Relaxed structures: R-3m CuGaO2(11-20) on Pnma CaH2(001)

2 cells of CuGaO2(11-20) on 3 of CaH2(001), with [2-201] along [1-10]; the film is strained by +3.7% and +2.8% in the plane and −1.9% along its normal. The learned potential PET-MAD placed the film on the substrate, for up to three pairs of terminations. DFT then relaxed up to 6 Å on each side of the interface, with the rest of the substrate held and the rest of the film rigid, and the same atoms of each slab alone.

The interface (36 Ca, 30 Cu, 30 Ga, 72 H and 60 O atoms), relaxed in r2SCAN+rVV10:
228
Lattice="3.5428 5.8846 0 -7.0857 5.8846 0 0 0 56" pbc="T T F"
H -0.889 3.159 7.595
H -4.431 9.043 7.595
H -0.889 9.043 7.595
Ca -2.656 4.405 8.082
Ca 0.887 4.405 8.082
H -6.203 6.64 8.054
H -2.66 6.64 8.054
H 0.883 6.64 8.054
Ca -2.656 10.289 8.082
H -4.429 5.096 9.214
H -0.886 5.096 9.214
H 2.657 5.096 9.214
Ca -0.887 1.442 9.323
Ca -4.43 7.327 9.323
Ca -0.887 7.327 9.323
H -2.66 3.072 9.922
H 0.883 3.072 9.922
H -2.66 8.957 9.922
H -6.199 6.021 10.834
H -2.656 6.021 10.834
H 0.887 6.021 10.834
Ca -4.429 4.358 11.29
Ca -0.886 4.358 11.29
Ca -4.429 10.243 11.29
H -0.886 2.085 11.531
H -4.428 7.969 11.531
H -0.886 7.969 11.531
H -2.657 3.787 12.485
H 0.886 3.787 12.485
H -2.657 9.672 12.485
Ca 0.886 1.533 12.757
Ca -2.657 7.417 12.757
Ca 0.886 7.417 12.757
H -4.428 5.726 13.186
H -0.886 5.726 13.186
H 2.657 5.726 13.186
H -0.886 2.784 14.191
H -4.428 8.668 14.191
H -0.886 8.669 14.191
Ca -2.657 4.475 14.62
Ca 0.886 4.475 14.62
Ca -2.657 10.36 14.62
H -6.2 6.73 14.892
H -2.657 6.73 14.892
H 0.886 6.73 14.892
H -4.428 5.039 15.866
H -0.886 5.04 15.866
H 2.657 5.04 15.866
Ca -0.886 1.41 16.139
Ca -4.428 7.294 16.139
Ca -0.886 7.294 16.139
H -2.657 3.101 16.568
H 0.886 3.101 16.568
H -2.657 8.985 16.568
H -6.2 6.043 17.572
H -2.657 6.043 17.572
H 0.886 6.043 17.572
Ca -4.428 4.352 18.002
Ca -0.886 4.352 18.002
Ca -4.428 10.237 18.002
H -0.886 2.097 18.274
H -4.428 7.982 18.274
H -0.886 7.982 18.274
H -2.657 3.787 19.248
H 0.886 3.787 19.248
H -2.657 9.672 19.248
Ca 0.886 1.533 19.52
Ca -2.657 7.417 19.52
Ca 0.886 7.417 19.52
H -4.428 5.726 19.95
H -0.886 5.726 19.95
H 2.657 5.726 19.95
H -0.886 2.784 20.954
H -4.428 8.668 20.954
H -0.886 8.669 20.954
Ca -2.657 4.475 21.383
Ca 0.886 4.475 21.383
Ca -2.657 10.36 21.383
H -2.679 6.745 21.648
H 0.874 6.72 21.637
H -6.174 6.752 21.647
H -4.429 5.032 22.57
H -0.888 5.01 22.59
H 2.666 5.043 22.592
Ca -0.875 1.393 22.829
Ca -4.432 7.291 22.936
Ca -0.907 7.255 22.864
H -2.7 3.035 23.295
H 0.962 3.198 23.387
H -2.687 9.043 23.355
H -2.676 5.973 24.145
H 0.919 5.945 24.221
H -6.189 5.957 24.213
Ca -4.438 4.255 24.643
Ca -0.889 4.329 24.707
Ca -4.373 10.331 24.725
H -0.733 2.099 24.877
H -1.041 7.944 25.044
H -4.41 8.112 25.122
H -2.675 3.889 25.839
H -4.58 5.744 26.145
Ca 0.932 7.461 26.081
Ca -2.733 6.828 26.278
H -0.722 5.818 26.408
H 2.736 5.91 26.43
Ca -6.049 7.259 26.407
H -2.702 9.192 26.642
H -0.726 2.839 26.703
O -4.269 7.653 28.087
O 0.954 3.93 28.206
Ga -2.483 9.078 28.236
Ga -0.787 3.023 28.278
O -4.334 4 28.317
O 1.076 7.664 28.305
Cu -4.305 5.824 28.47
Cu 1.047 5.778 28.453
Ga -3.438 2.86 29.549
O -1.714 7.759 29.503
Ga -5.191 8.752 29.481
O 0.115 1.848 29.553
O -1.69 3.987 29.619
Cu -1.723 5.877 29.631
O -3.49 9.864 29.602
Cu -7.058 5.864 29.672
O -4.328 7.738 31.008
Ga -0.773 2.898 31.067
O -4.35 3.899 31.075
O 0.981 3.91 31.05
Cu -4.334 5.817 31.073
Cu 0.993 5.825 31.074
O 0.993 7.745 31.063
Ga -2.562 8.751 31.052
O 0.093 1.829 32.483
Ga -3.445 2.881 32.482
O -1.665 3.927 32.497
Cu -6.991 5.816 32.49
Cu -1.677 5.818 32.499
O -1.691 7.707 32.479
Ga -5.216 8.767 32.464
O -3.442 9.801 32.483
Ga -0.79 2.875 33.928
O -4.329 3.917 33.928
O 0.985 3.917 33.928
Cu -4.336 5.817 33.928
Cu 0.979 5.817 33.928
O -4.34 7.716 33.928
O 0.974 7.716 33.928
Ga -2.561 8.759 33.928
O 0.088 1.832 35.379
Ga -3.447 2.874 35.379
O -1.672 3.917 35.379
Cu -6.993 5.817 35.38
Cu -1.678 5.817 35.38
O -1.683 7.716 35.379
Ga -5.218 8.759 35.379
O -3.443 9.801 35.379
Ga -0.79 2.875 36.831
O -4.329 3.917 36.831
O 0.985 3.917 36.831
Cu -4.336 5.817 36.831
Cu 0.979 5.817 36.831
O -4.34 7.716 36.831
O 0.974 7.716 36.831
Ga -2.561 8.759 36.831
O 0.088 1.832 38.282
Ga -3.447 2.874 38.282
O -1.672 3.917 38.282
Cu -6.993 5.817 38.283
Cu -1.678 5.817 38.283
O -1.683 7.716 38.282
Ga -5.218 8.759 38.282
O -3.443 9.801 38.282
Ga -0.79 2.875 39.734
O -4.329 3.917 39.734
O 0.985 3.917 39.734
Cu -4.336 5.817 39.734
Cu 0.979 5.817 39.734
O -4.34 7.716 39.734
O 0.974 7.716 39.734
Ga -2.561 8.759 39.734
O 0.088 1.832 41.185
Ga -3.447 2.874 41.185
O -1.672 3.917 41.185
Cu -6.993 5.817 41.186
Cu -1.678 5.817 41.186
O -1.683 7.716 41.185
Ga -5.218 8.759 41.185
O -3.443 9.801 41.185
Ga -0.79 2.875 42.637
O -4.329 3.917 42.637
O 0.985 3.917 42.637
Cu -4.336 5.817 42.638
Cu 0.979 5.817 42.638
O -4.34 7.716 42.637
O 0.974 7.716 42.637
Ga -2.561 8.759 42.637
O 0.089 1.827 44.066
Ga -3.447 2.875 44.112
O -1.67 3.921 44.066
Cu -6.991 5.816 44.067
Cu -1.676 5.816 44.067
O -1.682 7.712 44.066
Ga -5.218 8.76 44.112
O -3.441 9.806 44.066
Ga -0.79 2.875 45.48
O -4.348 3.903 45.543
O 0.966 3.903 45.543
Cu -4.33 5.816 45.532
Cu 0.985 5.816 45.532
O -4.315 7.728 45.541
O 0.999 7.728 45.541
Ga -2.561 8.76 45.48
O 0.168 1.799 46.945
O -1.744 3.946 46.945
Cu -6.991 5.815 46.858
Cu -1.677 5.815 46.858
O -1.604 7.683 46.945
O -3.516 9.83 46.945
Ga -3.446 2.873 47.117
Ga -5.217 8.757 47.117
Ga -0.787 2.871 48.223
Ga -2.558 8.756 48.223
Cu -4.327 5.815 48.272
Cu 0.987 5.815 48.272
O -4.557 3.914 48.411
O 0.757 3.914 48.411
O -4.107 7.716 48.411
O 1.207 7.716 48.411

The strained slab of R-3m CuGaO2(11-20) alone (30 Cu, 30 Ga and 60 O atoms), relaxed in r2SCAN+rVV10:
120
Lattice="3.5428 5.8846 0 -7.0857 5.8846 0 0 0 33.6" pbc="T T F"
O -4.561 3.926 6.669
O 0.753 3.926 6.668
O -4.101 7.739 6.669
O 1.213 7.739 6.668
Cu -4.331 5.833 6.817
Cu 0.983 5.833 6.817
Ga -0.789 2.89 6.874
Ga -2.56 8.775 6.874
Ga -3.446 2.89 7.973
Ga -5.218 8.774 7.973
O 0.166 1.816 8.14
O -1.744 3.965 8.14
O -1.605 7.702 8.141
O -3.517 9.848 8.14
Cu -6.989 5.832 8.222
Cu -1.675 5.833 8.222
O -4.348 3.919 9.538
O 0.966 3.919 9.538
Cu -4.332 5.833 9.543
Cu 0.982 5.833 9.543
O -4.317 7.747 9.539
O 0.997 7.747 9.54
Ga -0.79 2.891 9.608
Ga -2.561 8.775 9.608
O 0.094 1.845 11.013
Ga -3.448 2.891 10.976
O -1.675 3.936 11.012
Cu -6.99 5.833 11.025
Cu -1.676 5.833 11.025
O -1.678 7.73 11.013
Ga -5.219 8.776 10.976
O -3.447 9.821 11.012
Ga -0.789 2.892 12.445
O -4.329 3.934 12.445
O 0.986 3.934 12.445
Cu -4.335 5.835 12.446
Cu 0.979 5.835 12.446
O -4.34 7.734 12.446
O 0.974 7.734 12.446
Ga -2.561 8.777 12.445
O 0.089 1.849 13.897
Ga -3.446 2.892 13.897
O -1.671 3.934 13.897
Cu -6.992 5.835 13.898
Cu -1.678 5.835 13.898
O -1.683 7.734 13.897
Ga -5.218 8.777 13.897
O -3.443 9.819 13.897
Ga -0.789 2.892 15.348
O -4.329 3.934 15.348
O 0.986 3.934 15.348
Cu -4.335 5.835 15.349
Cu 0.979 5.835 15.349
O -4.34 7.734 15.349
O 0.974 7.734 15.349
Ga -2.561 8.777 15.348
O 0.089 1.849 16.8
Ga -3.446 2.892 16.8
O -1.671 3.934 16.8
Cu -6.992 5.835 16.801
Cu -1.678 5.835 16.801
O -1.683 7.734 16.8
Ga -5.218 8.777 16.8
O -3.443 9.819 16.8
Ga -0.789 2.892 18.251
O -4.329 3.934 18.251
O 0.986 3.934 18.251
Cu -4.335 5.835 18.252
Cu 0.979 5.835 18.252
O -4.34 7.734 18.252
O 0.974 7.734 18.252
Ga -2.561 8.777 18.251
O 0.089 1.849 19.703
Ga -3.446 2.892 19.703
O -1.671 3.934 19.703
Cu -6.992 5.835 19.704
Cu -1.678 5.835 19.704
O -1.683 7.734 19.703
Ga -5.218 8.777 19.703
O -3.443 9.819 19.703
Ga -0.789 2.892 21.154
O -4.329 3.934 21.154
O 0.986 3.934 21.154
Cu -4.335 5.835 21.155
Cu 0.979 5.835 21.155
O -4.34 7.734 21.155
O 0.974 7.734 21.155
Ga -2.561 8.777 21.154
O 0.09 1.845 22.584
Ga -3.447 2.893 22.63
O -1.669 3.938 22.583
Cu -6.99 5.834 22.585
Cu -1.676 5.834 22.585
O -1.682 7.729 22.584
Ga -5.218 8.777 22.63
O -3.441 9.823 22.583
Ga -0.789 2.893 23.998
Cu -4.329 5.833 24.05
Cu 0.985 5.833 24.05
Ga -2.561 8.777 23.998
O -4.348 3.921 24.06
O 0.966 3.921 24.06
O -4.315 7.745 24.059
O 0.999 7.745 24.059
Cu -6.991 5.832 25.375
Cu -1.677 5.832 25.375
O 0.168 1.816 25.463
O -1.744 3.963 25.463
O -1.603 7.701 25.463
O -3.516 9.848 25.463
Ga -3.445 2.89 25.635
Ga -5.217 8.775 25.635
Ga -0.786 2.889 26.741
Ga -2.558 8.773 26.741
Cu -4.327 5.832 26.79
Cu 0.987 5.832 26.79
O -4.557 3.932 26.928
O 0.758 3.932 26.928
O -4.106 7.734 26.929
O 1.208 7.734 26.929
